Relaxed point defects in Cu2Ga2Te3S (C2)

Each is one defect in a periodic cell, named by the atoms that it adds and removes. Nearby atoms may have rearranged, and its site needn't be the most stable one. Unless it was free, the lattice is the bulk crystal's, which may come from another functional.

One interstitial Fe atom (Cu12FeGa12S6Te18, charge -1, atomic moments summing to 2.9 μB), loosely relaxed in r2SCAN+rVV10:
49
Lattice="-3.8806 8.7555 -5.2172 3.8806 8.7555 5.2172 5.1234 0 -10.4421" pbc="T T T"
Te 2.641 7.058 -11.625
Cu 0.652 8.474 -10.98
Cu 3.395 5.841 -9.562
Cu 3.238 11.791 -9.621
Te 1.37 4.258 -9.156
Te 1.295 10.155 -9.226
Ga 5.691 8.617 -8.43
Ga 5.674 14.39 -8.446
Ga 5.206 2.142 -8.238
S 3.842 0.266 -7.833
Fe 3.842 4.048 -7.832
S 3.843 7.306 -7.833
S 3.842 13.066 -7.833
Ga 2.479 2.142 -7.428
Ga 1.994 8.615 -7.235
Ga 2.009 14.389 -7.218
Te 6.315 4.259 -6.51
Te -0.083 13.042 -6.457
Te -0.069 7.229 -6.448
Te 6.389 10.157 -6.438
Cu 4.289 5.842 -6.103
Cu -1.995 8.872 -6.081
Cu 4.444 11.791 -6.046
Te 2.376 4.278 -5.322
Te 2.53 10.217 -5.207
Te 2.483 15.889 -5.095
Cu 7.03 8.475 -4.686
Cu 0.58 11.705 -4.379
Cu 0.66 5.981 -4.337
Te 5.043 7.058 -4.039
Te -1.409 10.119 -3.925
Ga 3.073 2.812 -3.277
Ga 3.117 8.583 -3.205
Ga 3.128 14.281 -3.139
S 1.28 1.435 -2.612
S 1.281 7.276 -2.611
S 1.28 12.947 -2.611
Ga -0.568 14.282 -2.084
Ga -0.556 8.583 -2.019
Ga -0.513 2.812 -1.947
Te 3.97 10.119 -1.3
Cu 1.9 5.979 -0.886
Cu 1.98 11.704 -0.845
Te 0.076 15.889 -0.128
Te 0.029 10.217 -0.018
Te 0.183 4.277 0.098
Cu 4.553 8.873 0.856
Te 2.629 7.23 1.225
Te 2.643 13.044 1.233

One interstitial Fe atom (Cu12FeGa12S6Te18, charge +1, atomic moments summing to 2.9 μB), loosely relaxed in r2SCAN+rVV10:
49
Lattice="-3.8806 8.7555 -5.2172 3.8806 8.7555 5.2172 5.1234 0 -10.4421" pbc="T T T"
Te 2.514 7.134 -11.722
Te 2.513 12.929 -11.635
Cu 0.553 8.79 -11.343
Te 5.119 4.283 -10.416
Te 5.102 15.916 -10.431
Cu 3.235 5.847 -9.554
Cu 3.289 11.63 -9.576
Fe 1.172 7.277 -9.262
Te 1.299 10.055 -9.206
Ga 5.683 2.66 -8.413
Ga 5.749 8.473 -8.407
Ga 5.638 14.273 -8.449
S 3.838 1.333 -7.849
S 3.943 7.114 -7.796
S 3.827 12.955 -7.817
Ga 2.025 2.656 -7.194
Ga 2.085 8.423 -7.191
Ga 2.009 14.297 -7.247
Te -0.113 7.12 -6.412
Te 6.39 10.049 -6.432
Te -0.068 12.954 -6.437
Cu -2.05 8.754 -6.059
Cu 4.426 11.636 -6.081
Cu 4.473 5.795 -6.03
Te 2.563 4.275 -5.2
Te 2.559 10.075 -5.209
Te 2.511 15.94 -5.207
Cu 7.126 8.753 -4.362
Cu 0.669 11.65 -4.371
Cu 0.689 5.838 -4.342
Te 5.199 7.129 -3.98
Te -1.269 10.033 -3.989
Te 5.153 12.934 -3.986
Ga 3.074 2.649 -3.189
Ga 3.12 8.475 -3.184
Ga 3.074 14.283 -3.155
S 1.256 1.337 -2.571
S 1.284 7.15 -2.595
S 1.253 12.944 -2.604
Ga -0.567 2.682 -1.994
Ga -0.497 8.532 -1.997
Ga -0.556 14.297 -2.001
Te 3.819 10.058 -1.224
Cu 1.879 5.835 -0.846
Cu 1.884 11.677 -0.842
Te 0.038 10.084 0.042
Cu 4.543 8.81 0.886
Te 2.671 7.107 1.229
Te 2.626 12.974 1.232

One interstitial Fe atom (Cu12FeGa12S6Te18, charge +2, atomic moments summing to 3.8 μB), relaxed in HSE06:
49
Lattice="-3.8806 8.7555 -5.2172 3.8806 8.7555 5.2172 5.1234 0 -10.4421" pbc="T T T"
Te 2.527 7.111 -11.754
Te 2.469 12.956 -11.661
Cu 0.555 8.783 -11.333
Cu 3.29 5.787 -9.61
Cu 3.288 11.652 -9.622
Fe 1.196 7.233 -9.331
Te 1.307 10.044 -9.143
Ga 5.643 14.259 -8.489
Ga 5.694 2.652 -8.41
Ga 5.72 8.483 -8.414
S 3.839 1.363 -7.835
S 3.831 7.188 -7.831
S 3.837 12.974 -7.836
Ga 2.011 14.283 -7.308
Ga 2.031 2.66 -7.173
Ga 2.112 8.571 -7.062
Te -0.041 7.122 -6.501
Te 6.393 10.035 -6.441
Te -0.044 12.956 -6.443
Cu 4.421 5.833 -6.071
Cu -2.005 8.73 -6.075
Cu 4.46 11.66 -6.084
Te 2.569 4.242 -5.186
Te 2.499 15.856 -5.198
Te 2.601 10.126 -5.098
Cu 0.701 5.845 -4.365
Cu 7.148 8.747 -4.356
Cu 0.641 11.655 -4.353
Te 5.195 7.134 -3.997
Te -1.275 10.013 -3.982
Te 5.145 12.964 -3.966
Ga 3.061 2.659 -3.171
Ga 3.145 8.455 -3.134
Ga 2.98 14.209 -3.149
S 1.266 1.35 -2.57
S 1.281 7.179 -2.603
S 1.195 12.946 -2.555
Ga -0.576 2.665 -2.008
Ga -0.485 8.55 -1.996
Ga -0.602 14.324 -1.983
Te 3.844 10.054 -1.215
Cu 1.88 5.829 -0.855
Cu 1.895 11.657 -0.809
Te 0.015 4.232 0.015
Te 0.029 10.071 0.038
Te 0.003 15.908 0.002
Cu 4.54 8.788 0.899
Te 2.637 7.103 1.243
Te 2.64 12.98 1.246

One interstitial Fe atom (Cu12FeGa12S6Te18, charge +1, atomic moments summing to 2.9 μB), relaxed in HSE06:
49
Lattice="-3.8806 8.7555 -5.2172 3.8806 8.7555 5.2172 5.1234 0 -10.4421" pbc="T T T"
Te 2.513 7.131 -11.721
Te 2.5 12.94 -11.658
Cu 0.542 8.791 -11.34
Te 5.115 15.898 -10.431
Cu 3.285 5.804 -9.584
Cu 3.286 11.641 -9.587
Fe 1.19 7.242 -9.236
Te 1.303 10.042 -9.177
Ga 5.689 2.653 -8.412
Ga 5.723 8.474 -8.413
Ga 5.656 14.285 -8.448
S 3.831 1.367 -7.846
S 3.882 7.166 -7.813
S 3.84 12.991 -7.824
Ga 2.018 14.304 -7.254
Ga 2.017 2.668 -7.2
Ga 2.071 8.495 -7.148
Te -0.086 7.112 -6.457
Te 6.395 10.04 -6.45
Te -0.049 12.954 -6.456
Cu -2.03 8.743 -6.064
Cu 4.439 11.645 -6.082
Cu 4.449 5.81 -6.05
Te 2.565 4.242 -5.197
Te 2.572 10.082 -5.171
Te 2.52 15.902 -5.195
Cu 7.131 8.747 -4.362
Cu 0.658 11.655 -4.366
Cu 0.696 5.835 -4.349
Te 5.19 7.125 -3.974
Te -1.273 10.024 -3.974
Te 5.144 12.955 -3.974
Ga 3.087 2.644 -3.189
Ga 3.129 8.47 -3.168
Ga 3.044 14.266 -3.162
S 1.268 1.355 -2.579
S 1.281 7.181 -2.596
S 1.23 12.974 -2.587
Ga -0.568 2.667 -2.002
Ga -0.514 8.526 -1.995
Ga -0.577 14.315 -1.995
Te 3.834 10.054 -1.232
Cu 1.882 5.829 -0.849
Cu 1.883 11.667 -0.834
Te 0.013 4.234 0.015
Te 0.029 10.061 0.034
Cu 4.549 8.792 0.883
Te 2.648 7.11 1.243
Te 2.626 12.97 1.247

One interstitial Fe atom (Cu12FeGa12S6Te18, atomic moments summing to 2.3 μB), loosely relaxed in HSE06:
49
Lattice="-3.8806 8.7555 -5.2172 3.8806 8.7555 5.2172 5.1234 0 -10.4421" pbc="T T T"
Te 2.561 7.121 -11.736
Te 2.461 13.007 -11.695
Cu 0.581 8.55 -11.094
Cu 3.313 5.933 -9.7
Cu 3.233 11.715 -9.601
Te 1.299 10.08 -9.202
Ga 5.675 14.327 -8.461
Ga 5.686 8.536 -8.435
Ga 5.427 2.407 -8.299
S 3.843 0.746 -7.833
Fe 3.842 4.285 -7.832
S 3.842 7.213 -7.833
S 3.842 13.043 -7.832
Ga 2.257 2.406 -7.366
Ga 1.997 8.535 -7.231
Ga 2.008 14.327 -7.204
Te -0.065 7.182 -6.458
Te 6.385 10.08 -6.464
Te -0.079 12.992 -6.47
Cu -1.999 8.822 -6.074
Cu 4.451 11.715 -6.064
Cu 4.369 5.933 -5.965
Te 2.463 4.238 -5.277
Te 2.557 10.119 -5.219
Te 2.499 15.865 -5.142
Cu 7.103 8.55 -4.571
Cu 0.661 5.92 -4.351
Cu 0.649 11.685 -4.387
Te -1.336 10.114 -3.951
Te 5.222 13.007 -3.97
Te 5.122 7.121 -3.929
Ga 3.111 2.719 -3.247
Ga 3.107 8.561 -3.185
Ga 3.118 14.303 -3.156
S 1.28 1.413 -2.612
S 1.28 7.251 -2.612
S 1.28 12.986 -2.613
Ga -0.558 14.303 -2.069
Ga -0.551 2.719 -1.977
Ga -0.547 8.561 -2.039
Te 3.896 10.115 -1.272
Cu 1.899 5.92 -0.873
Cu 1.912 11.686 -0.837
Te 0.06 15.865 -0.081
Te 0.004 10.119 -0.005
Te 0.097 4.238 0.054
Cu 4.559 8.821 0.851
Te 2.625 7.182 1.234
Te 2.639 12.992 1.247

One interstitial Fe atom (Cu12FeGa12S6Te18, charge -1, atomic moments summing to 2.9 μB), relaxed in HSE06:
49
Lattice="-3.8806 8.7555 -5.2172 3.8806 8.7555 5.2172 5.1234 0 -10.4421" pbc="T T T"
Te 2.632 7.075 -11.667
Te 2.468 13.006 -11.748
Cu 0.65 8.479 -10.96
Cu 3.364 5.851 -9.609
Cu 3.246 11.79 -9.622
Te 1.295 10.161 -9.196
Ga 5.677 14.39 -8.458
Ga 5.691 8.59 -8.427
Ga 5.22 2.133 -8.232
S 3.842 0.27 -7.833
Fe 3.842 4.074 -7.833
S 3.842 7.287 -7.833
S 3.842 13.102 -7.833
Ga 2.465 2.132 -7.434
Ga 1.992 8.59 -7.238
Ga 2.007 14.39 -7.208
Te -0.065 7.218 -6.466
Te 6.388 10.161 -6.469
Te -0.075 13.036 -6.467
Cu 4.319 5.851 -6.057
Cu -1.985 8.877 -6.08
Cu 4.438 11.79 -6.043
Te 2.373 4.246 -5.326
Te 2.539 10.168 -5.211
Te 2.47 15.881 -5.098
Cu 7.033 8.478 -4.705
Cu 0.602 11.703 -4.382
Cu 0.676 5.965 -4.342
Te 5.05 7.074 -3.998
Te -1.409 10.143 -3.917
Te 5.215 13.005 -3.917
Ga 3.08 2.816 -3.282
Ga 3.12 8.589 -3.193
Ga 3.125 14.302 -3.151
S 1.28 1.471 -2.612
S 1.28 7.303 -2.612
S 1.28 12.989 -2.612
Ga -0.565 14.302 -2.073
Ga -0.56 8.589 -2.03
Ga -0.52 2.816 -1.943
Te 3.97 10.142 -1.306
Cu 1.885 5.964 -0.882
Cu 1.958 11.702 -0.842
Te 0.09 15.881 -0.126
Te 0.021 10.167 -0.012
Te 0.188 4.245 0.103
Cu 4.545 8.877 0.856
Te 2.624 7.218 1.241
Te 2.635 13.036 1.242

One interstitial Fe atom (Cu12FeGa12S6Te18, charge -2, atomic moments summing to 2 μB), relaxed in HSE06:
49
Lattice="-3.8806 8.7555 -5.2172 3.8806 8.7555 5.2172 5.1234 0 -10.4421" pbc="T T T"
Te 2.508 7.131 -11.709
Te 2.527 13.01 -11.618
Cu 0.614 8.873 -11.24
Te 5.155 10.087 -10.352
Te 5.035 15.967 -10.421
Fe 0.73 6.172 -9.87
Cu 3.348 5.716 -9.619
Cu 3.284 11.705 -9.535
Te 1.303 10.149 -9.113
Ga 5.668 14.364 -8.464
Ga 5.678 2.731 -8.366
Ga 5.787 8.416 -8.398
Ga 1.597 7.594 -8.194
S 4.027 7.129 -7.888
S 3.881 1.402 -7.801
S 3.842 13.096 -7.802
Ga 1.989 14.449 -7.299
Ga 2.054 2.706 -7.135
Te 6.377 10.058 -6.487
Te 0.012 13.022 -6.421
Te -0.161 7.267 -6.155
Cu 4.237 11.523 -6.16
Cu 4.463 5.878 -6.07
Cu -2.112 8.875 -5.948
Te 2.379 9.96 -5.375
Te 2.497 16.103 -5.381
Te 2.545 4.361 -5.171
Cu 7.074 8.845 -4.326
Cu 0.808 11.687 -4.327
Cu 0.68 5.914 -4.189
Te 5.399 12.62 -4.113
Te 5.103 7.233 -4.019
Te -1.257 10.151 -3.889
Ga 3.075 8.707 -3.281
Ga 3.15 2.756 -3.188
Ga 3.142 14.424 -2.921
S 1.312 1.433 -2.556
S 1.332 7.303 -2.511
S 1.26 13.039 -2.548
Ga -0.553 2.68 -1.972
Ga -0.515 8.572 -1.953
Ga -0.543 14.352 -1.988
Te 3.834 10.117 -1.208
Cu 1.984 5.908 -0.854
Cu 1.865 11.703 -0.804
Te 0.159 4.259 -0.028
Cu 4.583 8.888 0.917
Te 2.758 7.147 1.241
Te 2.637 12.997 1.285

One interstitial Fe atom (Cu12FeGa12S6Te18, charge -3, atomic moments summing to 2.8 μB), relaxed in HSE06:
49
Lattice="-3.8806 8.7555 -5.2172 3.8806 8.7555 5.2172 5.1234 0 -10.4421" pbc="T T T"
Te 2.651 13.146 -11.777
Te 2.47 7.209 -11.663
Cu 0.661 9.008 -11.323
Te 4.988 10.067 -10.368
Te 4.904 4.367 -10.349
Te 4.879 15.88 -10.346
Cu 3.073 11.763 -9.699
Cu 3.146 6.047 -9.46
Te 1.111 10.197 -9.097
Ga 5.545 14.371 -8.383
Ga 5.639 2.851 -8.349
Fe -1.375 7.398 -8.253
Ga 5.749 8.586 -8.346
S 3.81 1.459 -7.881
S 3.794 12.941 -7.848
S 3.885 7.319 -7.736
Ga 1.949 14.257 -7.349
Ga 2.006 2.737 -7.224
Ga 2.068 8.668 -7.244
Te 6.67 10.276 -6.61
Te 0.302 7.076 -6.34
Cu 4.459 5.793 -6.106
Cu 4.61 11.699 -6.088
Cu -1.932 8.37 -5.813
Te 2.759 15.937 -5.579
Te 2.665 10.186 -5.21
Te 2.593 4.175 -5.13
Cu 7.007 8.952 -4.452
Cu 0.587 11.545 -4.527
Cu 0.762 5.761 -4.204
Te 5.138 7.181 -4.042
Te -1.407 10.042 -3.996
Te 5.14 13.042 -3.961
Ga 3.106 8.55 -3.207
Ga 2.816 13.831 -3.083
Ga 2.545 2.557 -3.002
S 1.383 0.557 -2.641
S 1.272 7.272 -2.561
S 1.035 12.536 -2.538
Ga 0.492 14.921 -2.307
Ga 0.028 2.97 -2.203
Ga -0.587 8.565 -2.014
Te 3.719 4.232 -1.277
Te 3.829 10.093 -1.235
Cu 1.727 5.807 -0.836
Cu 1.823 11.553 -0.664
Cu 4.548 8.474 0.542
Te 2.51 7.074 1.228
Te 2.499 13.132 1.21

One interstitial Fe atom (Cu12FeGa12S6Te18, charge -4, atomic moments summing to 2 μB), loosely relaxed in HSE06:
49
Lattice="-3.8806 8.7555 -5.2172 3.8806 8.7555 5.2172 5.1234 0 -10.4421" pbc="T T T"
Te 2.661 13.185 -11.778
Te 2.482 7.185 -11.639
Cu 0.673 8.971 -11.332
Te 4.899 4.357 -10.365
Te 5.022 10.093 -10.38
Te 4.792 15.929 -10.323
Cu 3.16 11.821 -9.709
Cu 3.153 6.011 -9.438
Te 1.29 10.168 -9.15
Ga 5.646 2.891 -8.359
Ga 5.689 8.574 -8.35
Ga 5.528 14.423 -8.407
S 3.837 1.476 -7.855
S 3.796 12.983 -7.827
S 3.851 7.298 -7.713
Ga 1.963 14.311 -7.298
Ga 2.02 2.728 -7.217
Ga 2.035 8.633 -7.195
Te 6.632 10.242 -6.62
Te 0.25 7.061 -6.338
Cu 4.45 5.79 -6.075
Cu 4.597 11.69 -6.11
Cu -1.995 8.346 -5.816
Te 2.689 16.024 -5.549
Te 2.654 10.188 -5.206
Te 2.565 4.188 -5.116
Cu 0.546 11.507 -4.566
Cu 6.96 8.995 -4.407
Cu 0.719 5.768 -4.191
Te 5.114 7.196 -4.019
Te -1.446 10.02 -4.003
Te 5.17 12.991 -3.963
Ga 3.084 8.565 -3.187
Ga 2.844 2.48 -3.105
Ga 2.826 13.798 -3.115
Fe 2.438 16.042 -3.024
S 1.642 0.566 -2.698
S 1.247 7.287 -2.563
S 1.015 12.487 -2.583
Ga 0.462 14.893 -2.312
Ga 0.102 2.86 -2.247
Ga -0.609 8.581 -2.002
Te 3.708 4.236 -1.302
Te 3.827 10.117 -1.221
Cu 1.706 5.813 -0.84
Cu 1.846 11.616 -0.687
Cu 4.475 8.553 0.626
Te 2.458 7.108 1.214
Te 2.459 13.139 1.238

One interstitial Co atom (CoCu12Ga12S6Te18, charge +3, atomic moments summing to 2 μB), loosely relaxed in r2SCAN+rVV10:
49
Lattice="-3.8806 8.7555 -5.2172 3.8806 8.7555 5.2172 5.1234 0 -10.4421" pbc="T T T"
Te 2.535 7.135 -11.74
Te 2.505 12.944 -11.633
Cu 0.563 8.807 -11.401
Te 5.128 4.331 -10.423
Cu 3.292 11.635 -9.599
Cu 3.249 5.899 -9.543
Co 1.129 7.292 -9.463
Te 1.325 10.022 -9.211
Ga 5.659 14.281 -8.482
Ga 5.717 2.7 -8.441
Ga 5.762 8.516 -8.416
S 3.856 1.374 -7.871
S 3.946 7.15 -7.797
S 3.843 12.958 -7.846
Ga 2.029 14.321 -7.275
Ga 2.031 2.719 -7.218
Ga 2.109 8.462 -7.207
Te -0.062 7.123 -6.457
Te 6.393 10.075 -6.422
Te -0.055 12.973 -6.444
Cu -1.988 8.757 -6.094
Cu 4.432 11.667 -6.092
Cu 4.482 5.828 -6.039
Te 2.592 4.302 -5.206
Te 2.577 10.12 -5.21
Te 2.51 15.967 -5.224
Cu 0.709 5.853 -4.363
Cu 7.171 8.78 -4.375
Cu 0.683 11.673 -4.377
Te 5.253 7.154 -4.013
Te -1.233 10.036 -4.02
Te 5.156 13.003 -4.023
Ga 3.098 2.664 -3.197
Ga 3.151 8.514 -3.204
Ga 3.036 14.298 -3.178
S 1.269 1.356 -2.572
S 1.318 7.16 -2.624
S 1.232 12.955 -2.6
Ga -0.551 2.726 -1.993
Ga -0.458 8.555 -2.018
Ga -0.569 14.348 -2.007
Te 3.836 10.077 -1.226
Cu 1.89 5.853 -0.868
Cu 1.896 11.683 -0.864
Te 0.047 10.114 0.021
Te 0.021 15.959 -0.004
Cu 4.565 8.839 0.884
Te 2.688 7.135 1.198
Te 2.661 12.982 1.201

One interstitial Co atom (CoCu12Ga12S6Te18, charge +1, atomic moments summing to 1.9 μB), loosely relaxed in r2SCAN+rVV10:
49
Lattice="-3.8806 8.7555 -5.2172 3.8806 8.7555 5.2172 5.1234 0 -10.4421" pbc="T T T"
Te 2.549 7.139 -11.761
Te 2.51 12.96 -11.665
Cu 0.604 8.831 -11.387
Te 5.129 4.315 -10.427
Cu 3.259 5.893 -9.559
Cu 3.301 11.666 -9.615
Co 1.174 7.303 -9.42
Te 1.32 10.081 -9.219
Ga 5.651 14.281 -8.478
Ga 5.692 2.682 -8.438
Ga 5.756 8.499 -8.418
S 3.846 1.361 -7.868
S 3.945 7.142 -7.802
S 3.839 12.971 -7.841
Ga 2.091 8.46 -7.257
Ga 2.034 14.33 -7.265
Ga 2.034 2.706 -7.237
Te -0.073 7.138 -6.474
Te -0.05 12.986 -6.452
Te 6.406 10.078 -6.446
Cu -2.015 8.76 -6.097
Cu 4.437 11.662 -6.088
Cu 4.473 5.823 -6.036
Te 2.566 4.299 -5.219
Te 2.566 10.092 -5.234
Te 2.534 15.934 -5.188
Cu 0.692 5.878 -4.373
Cu 7.149 8.774 -4.384
Cu 0.68 11.664 -4.399
Te 5.218 7.157 -3.999
Te -1.263 10.056 -4.026
Te 5.148 13.005 -4.016
Ga 3.094 2.68 -3.206
Ga 3.129 8.502 -3.21
Ga 3.015 14.264 -3.163
S 1.274 1.368 -2.586
S 1.295 7.174 -2.616
S 1.226 12.925 -2.592
Ga -0.552 2.714 -2.007
Ga -0.485 8.566 -2.031
Ga -0.559 14.324 -2.02
Te 3.848 10.082 -1.253
Cu 1.889 5.862 -0.862
Cu 1.902 11.673 -0.838
Te 0.043 10.102 0.027
Te 0.002 15.938 -0.013
Cu 4.574 8.843 0.863
Te 2.687 7.143 1.209
Te 2.645 12.994 1.21

One interstitial Co atom (CoCu12Ga12S6Te18, charge -1), loosely relaxed in r2SCAN+rVV10:
49
Lattice="-3.8806 8.7555 -5.2172 3.8806 8.7555 5.2172 5.1234 0 -10.4421" pbc="T T T"
Te 2.568 7.083 -11.668
Te 2.502 12.978 -11.681
Cu 0.636 8.6 -11.081
Cu 3.283 5.801 -9.555
Cu 3.279 11.715 -9.618
Co 3.539 2.518 -9.167
Te 1.34 10.096 -9.186
Ga 5.65 14.377 -8.462
Ga 5.642 2.515 -8.298
Ga 5.654 8.547 -8.329
S 3.81 13.053 -7.872
S 3.825 7.143 -7.83
S 3.854 0.939 -7.724
Ga 2.135 2.612 -7.311
Ga 1.977 14.377 -7.266
Ga 2.012 8.485 -7.24
Te -0.082 7.148 -6.477
Te -0.108 13 -6.473
Te 6.421 10.197 -6.391
Cu 4.4 5.795 -6.094
Cu -2.007 8.791 -6.099
Cu 4.378 11.746 -6.128
Te 2.566 10.124 -5.251
Te 2.513 4.254 -5.248
Te 2.501 15.929 -5.207
Cu 0.669 5.874 -4.388
Cu 7.087 8.735 -4.431
Cu 0.672 11.688 -4.424
Te 5.135 7.138 -4.05
Te -1.254 10.067 -4.013
Te 5.158 13.014 -4.046
Ga 3.097 2.673 -3.24
Ga 3.105 8.53 -3.211
Ga 3.067 14.29 -3.216
S 1.284 1.316 -2.665
S 1.275 7.176 -2.635
S 1.228 12.969 -2.645
Ga -0.505 2.726 -2.121
Ga -0.563 14.326 -2.052
Ga -0.547 8.521 -2.043
Te 3.833 10.114 -1.288
Cu 1.867 5.912 -0.858
Cu 1.844 11.667 -0.902
Te -0.016 15.965 -0.063
Te 0 4.192 -0.011
Te 0.001 10.098 0.001
Cu 4.518 8.797 0.784
Te 2.581 13.018 1.126
Te 2.587 7.175 1.229

One interstitial Co atom (CoCu12Ga12S6Te18, atomic moments summing to 1.1 μB), loosely relaxed in r2SCAN+rVV10:
49
Lattice="-3.8806 8.7555 -5.2172 3.8806 8.7555 5.2172 5.1234 0 -10.4421" pbc="T T T"
Te 2.553 7.077 -11.665
Te 2.511 12.983 -11.656
Cu 0.636 8.636 -11.131
Te 5.096 15.978 -10.474
Te 5.104 10.09 -10.447
Cu 3.301 5.708 -9.591
Cu 3.26 11.697 -9.594
Te 1.326 10.081 -9.193
Co 3.516 2.771 -9.048
Ga 5.654 14.366 -8.457
Ga 5.638 8.469 -8.428
Ga 5.72 2.568 -8.328
S 3.822 7.108 -7.86
S 3.825 13.035 -7.867
S 3.834 1.094 -7.699
Ga 2.017 8.47 -7.257
Ga 1.996 14.361 -7.275
Ga 1.976 2.621 -7.231
Te -0.077 7.143 -6.463
Te 6.377 10.097 -6.492
Te -0.072 12.981 -6.474
Cu 4.426 5.827 -6.084
Cu -2.017 8.776 -6.1
Cu 4.395 11.692 -6.145
Te 2.559 10.106 -5.26
Te 2.539 4.264 -5.245
Te 2.52 15.927 -5.222
Cu 0.674 5.848 -4.386
Cu 7.099 8.874 -4.399
Cu 0.683 11.679 -4.404
Te 5.115 13.001 -4.062
Te 5.175 7.166 -4.035
Te -1.237 10.044 -4.017
Ga 3.094 2.66 -3.229
Ga 3.104 8.511 -3.233
Ga 3.047 14.337 -3.193
S 1.274 1.313 -2.655
S 1.276 7.172 -2.651
S 1.241 12.978 -2.634
Ga -0.541 2.684 -2.122
Ga -0.553 8.495 -2.038
Ga -0.556 14.337 -2.025
Te 3.764 10.059 -1.248
Cu 1.942 5.923 -0.902
Cu 1.823 11.671 -0.887
Te 0.078 4.216 -0.074
Cu 4.537 8.767 0.81
Te 2.586 13.001 1.146
Te 2.605 7.144 1.223

One interstitial Co atom (CoCu12Ga12S6Te18, charge +2, atomic moments summing to 2.7 μB), loosely relaxed in r2SCAN+rVV10:
49
Lattice="-3.8806 8.7555 -5.2172 3.8806 8.7555 5.2172 5.1234 0 -10.4421" pbc="T T T"
Te 2.552 7.135 -11.741
Te 2.511 12.952 -11.647
Cu 0.58 8.811 -11.398
Te 5.126 4.321 -10.421
Cu 3.298 11.652 -9.604
Cu 3.246 5.893 -9.539
Co 1.147 7.311 -9.44
Te 1.326 10.053 -9.215
Ga 5.658 14.287 -8.471
Ga 5.708 2.69 -8.441
Ga 5.763 8.507 -8.416
S 3.853 1.371 -7.867
S 3.947 7.15 -7.796
S 3.844 12.967 -7.841
Ga 2.03 14.324 -7.264
Ga 2.033 2.711 -7.227
Ga 2.108 8.468 -7.231
Te -0.059 7.129 -6.467
Te -0.051 12.976 -6.451
Te 6.4 10.072 -6.429
Cu -1.99 8.76 -6.093
Cu 4.434 11.664 -6.091
Cu 4.483 5.828 -6.036
Te 2.583 4.3 -5.211
Te 2.572 10.109 -5.219
Te 2.518 15.949 -5.21
Cu 0.703 5.862 -4.367
Cu 7.165 8.775 -4.374
Cu 0.682 11.672 -4.382
Te 5.241 7.154 -4.001
Te -1.24 10.044 -4.015
Te 5.151 12.997 -4.017
Ga 3.095 2.668 -3.201
Ga 3.141 8.508 -3.204
Ga 3.034 14.287 -3.177
S 1.273 1.36 -2.577
S 1.311 7.165 -2.62
S 1.231 12.95 -2.598
Ga -0.55 2.718 -1.998
Ga -0.47 8.55 -2.019
Ga -0.562 14.343 -2.01
Te 3.839 10.076 -1.235
Cu 1.887 5.853 -0.863
Cu 1.9 11.682 -0.855
Te 0.045 10.109 0.022
Te 0.02 15.952 -0.007
Cu 4.57 8.839 0.877
Te 2.69 7.138 1.201
Te 2.652 12.987 1.206

One interstitial Co atom (CoCu12Ga12S6Te18, charge +1, atomic moments summing to 1.9 μB), loosely relaxed in HSE06:
49
Lattice="-3.8806 8.7555 -5.2172 3.8806 8.7555 5.2172 5.1234 0 -10.4421" pbc="T T T"
Te 2.547 7.138 -11.756
Te 2.498 12.973 -11.687
Cu 0.588 8.813 -11.358
Cu 3.301 5.83 -9.599
Cu 3.294 11.675 -9.623
Co 1.194 7.269 -9.365
Te 1.322 10.067 -9.183
Ga 5.67 14.306 -8.479
Ga 5.7 2.669 -8.434
Ga 5.722 8.5 -8.431
S 3.846 1.381 -7.855
S 3.855 13.014 -7.85
S 3.863 7.202 -7.84
Ga 2.034 14.331 -7.276
Ga 2.031 2.698 -7.231
Ga 2.08 8.555 -7.168
Te -0.048 7.141 -6.52
Te 6.407 10.066 -6.473
Te -0.038 12.982 -6.478
Cu 4.443 5.844 -6.078
Cu -1.998 8.754 -6.094
Cu 4.456 11.677 -6.095
Te 2.571 4.263 -5.219
Te 2.589 10.116 -5.175
Te 2.531 15.9 -5.196
Cu 0.702 5.875 -4.39
Cu 7.153 8.771 -4.385
Cu 0.665 11.68 -4.386
Te 5.21 7.15 -4.002
Te -1.263 10.047 -4.001
Te 5.155 13.005 -4
Ga 3.099 2.67 -3.211
Ga 3.149 8.492 -3.186
Ga 3.024 14.262 -3.189
S 1.282 1.377 -2.598
S 1.295 7.205 -2.623
S 1.225 12.979 -2.586
Ga -0.553 2.691 -2.024
Ga -0.497 8.554 -2.022
Ga -0.576 14.342 -2.016
Te 3.854 10.077 -1.252
Cu 1.89 5.855 -0.869
Cu 1.898 11.672 -0.836
Te 0.026 4.255 0.002
Te 0.035 10.084 0.014
Te 0.012 15.922 -0.016
Cu 4.565 8.814 0.862
Te 2.649 7.139 1.222
Te 2.645 12.995 1.222

One interstitial Co atom (CoCu12Ga12S6Te18, atomic moments summing to 1.1 μB), loosely relaxed in HSE06:
49
Lattice="-3.8806 8.7555 -5.2172 3.8806 8.7555 5.2172 5.1234 0 -10.4421" pbc="T T T"
Te 2.548 7.072 -11.682
Te 2.529 12.973 -11.675
Cu 0.624 8.62 -11.119
Te 5.096 10.054 -10.448
Cu 3.291 5.732 -9.597
Cu 3.261 11.689 -9.591
Te 1.31 10.08 -9.175
Co 3.545 2.848 -9.013
Ga 5.666 14.361 -8.466
Ga 5.652 8.484 -8.423
Ga 5.749 2.563 -8.35
S 3.829 7.158 -7.858
S 3.833 13.062 -7.865
S 3.808 1.123 -7.694
Ga 2.007 8.477 -7.256
Ga 1.992 14.354 -7.28
Ga 1.946 2.611 -7.227
Te -0.072 7.146 -6.476
Te 6.388 10.103 -6.495
Te -0.064 12.978 -6.489
Cu 4.419 5.804 -6.099
Cu -2.021 8.774 -6.099
Cu 4.408 11.691 -6.138
Te 2.571 10.077 -5.266
Te 2.531 4.227 -5.246
Te 2.507 15.908 -5.228
Cu 0.676 5.833 -4.392
Cu 7.087 8.833 -4.396
Cu 0.703 11.683 -4.407
Te 5.165 7.141 -4.034
Te -1.216 10.04 -4.01
Te 5.106 12.994 -4.044
Ga 3.109 8.498 -3.253
Ga 3.093 2.664 -3.23
Ga 3.053 14.358 -3.201
S 1.267 1.35 -2.652
S 1.276 7.198 -2.658
S 1.249 13.022 -2.633
Ga -0.55 2.694 -2.095
Ga -0.558 8.486 -2.034
Ga -0.559 14.344 -2.016
Te 3.75 10.045 -1.273
Cu 1.938 5.924 -0.902
Cu 1.816 11.668 -0.884
Te 0.083 4.212 -0.079
Te -0.019 15.955 -0.027
Cu 4.532 8.769 0.812
Te 2.597 7.142 1.24
Te 2.585 12.987 1.165
